Relaxed point defects in KPt5 (P6/mmm)

Each is one defect in a periodic cell, named by the atoms that it adds and removes. Nearby atoms may have rearranged, and its site needn't be the most stable one. Unless it was free, the lattice is the bulk crystal's, which may come from another functional.

One K vacancy (K8Pt45), relaxed in r2SCAN:
53
Lattice="-8.207 -4.7383 0 8.207 -4.7383 0 0 0 12.9154" pbc="T T T"
Pt 0 -6.57 0
K -2.736 -4.738 0
K 2.736 -4.738 0
Pt -5.69 -3.285 0
Pt 5.69 -3.285 0
Pt 0 -2.907 0
Pt -2.517 -1.453 0
Pt 2.517 -1.453 0
Pt 0 -4.738 2.031
Pt -4.104 -2.369 2.031
Pt 4.104 -2.369 2.031
Pt -1.368 -7.108 2.204
Pt 1.368 -7.108 2.204
Pt -5.472 -4.738 2.204
Pt 5.472 -4.738 2.204
Pt -1.368 -2.369 2.204
Pt 1.368 -2.369 2.204
Pt 0 -6.248 4.301
K -2.736 -4.738 4.278
K 2.736 -4.738 4.278
Pt 0 -3.229 4.301
Pt -5.411 -3.124 4.301
Pt 5.411 -3.124 4.301
Pt -2.796 -1.614 4.301
Pt 2.796 -1.614 4.301
K 0 0 4.288
Pt -1.363 -7.116 6.458
Pt 1.363 -7.116 6.458
Pt -5.481 -4.738 6.458
Pt 0 -4.738 6.458
Pt 5.481 -4.738 6.458
Pt -4.104 -2.369 6.458
Pt -1.363 -2.361 6.458
Pt 1.363 -2.361 6.458
Pt 4.104 -2.369 6.458
Pt 0 -6.248 8.615
K -2.736 -4.738 8.638
K 2.736 -4.738 8.638
Pt 0 -3.229 8.615
Pt -5.411 -3.124 8.615
Pt 5.411 -3.124 8.615
Pt -2.796 -1.614 8.615
Pt 2.796 -1.614 8.615
K 0 0 8.627
Pt -1.368 -7.108 10.712
Pt 1.368 -7.108 10.712
Pt -5.472 -4.738 10.712
Pt 5.472 -4.738 10.712
Pt -1.368 -2.369 10.712
Pt 1.368 -2.369 10.712
Pt 0 -4.738 10.884
Pt -4.104 -2.369 10.884
Pt 4.104 -2.369 10.884

One Pt vacancy (K9Pt44), relaxed in r2SCAN:
53
Lattice="-8.207 -4.7383 0 8.207 -4.7383 0 0 0 12.9154" pbc="T T T"
K 0 -9.374 0
K -2.647 -4.79 0
K 2.647 -4.79 0
Pt -5.454 -3.169 0
Pt 5.454 -3.169 0
Pt 0 -3.139 0
Pt -2.736 -1.579 0
Pt 2.736 -1.579 0
Pt -1.347 -7.095 2.113
Pt 1.347 -7.095 2.113
Pt 0 -4.763 2.113
Pt -5.47 -4.735 2.155
Pt 5.47 -4.735 2.155
Pt -4.105 -2.372 2.155
Pt -1.365 -2.37 2.155
Pt 1.365 -2.37 2.155
Pt 4.105 -2.372 2.155
Pt -2.678 -7.864 4.3
Pt 2.678 -7.864 4.3
Pt 0 -6.318 4.277
K -2.76 -4.724 4.298
K 2.76 -4.724 4.298
Pt 0 -3.225 4.3
Pt -2.736 -1.579 4.313
Pt 2.736 -1.579 4.313
K 0 -0.028 4.298
Pt -1.358 -7.102 6.458
Pt 1.358 -7.102 6.458
Pt 0 -4.75 6.458
Pt -5.467 -4.73 6.458
Pt 5.467 -4.73 6.458
Pt -4.109 -2.377 6.458
Pt -1.358 -2.37 6.458
Pt 1.358 -2.37 6.458
Pt 4.109 -2.377 6.458
Pt -2.678 -7.864 8.615
Pt 2.678 -7.864 8.615
Pt 0 -6.318 8.639
K -2.76 -4.724 8.617
K 2.76 -4.724 8.617
Pt 0 -3.225 8.615
Pt -2.736 -1.579 8.602
Pt 2.736 -1.579 8.602
K 0 -0.028 8.617
Pt -1.347 -7.095 10.802
Pt 1.347 -7.095 10.802
Pt 0 -4.763 10.802
Pt -5.47 -4.735 10.761
Pt 5.47 -4.735 10.761
Pt -4.105 -2.372 10.761
Pt -1.365 -2.37 10.761
Pt 1.365 -2.37 10.761
Pt 4.105 -2.372 10.761
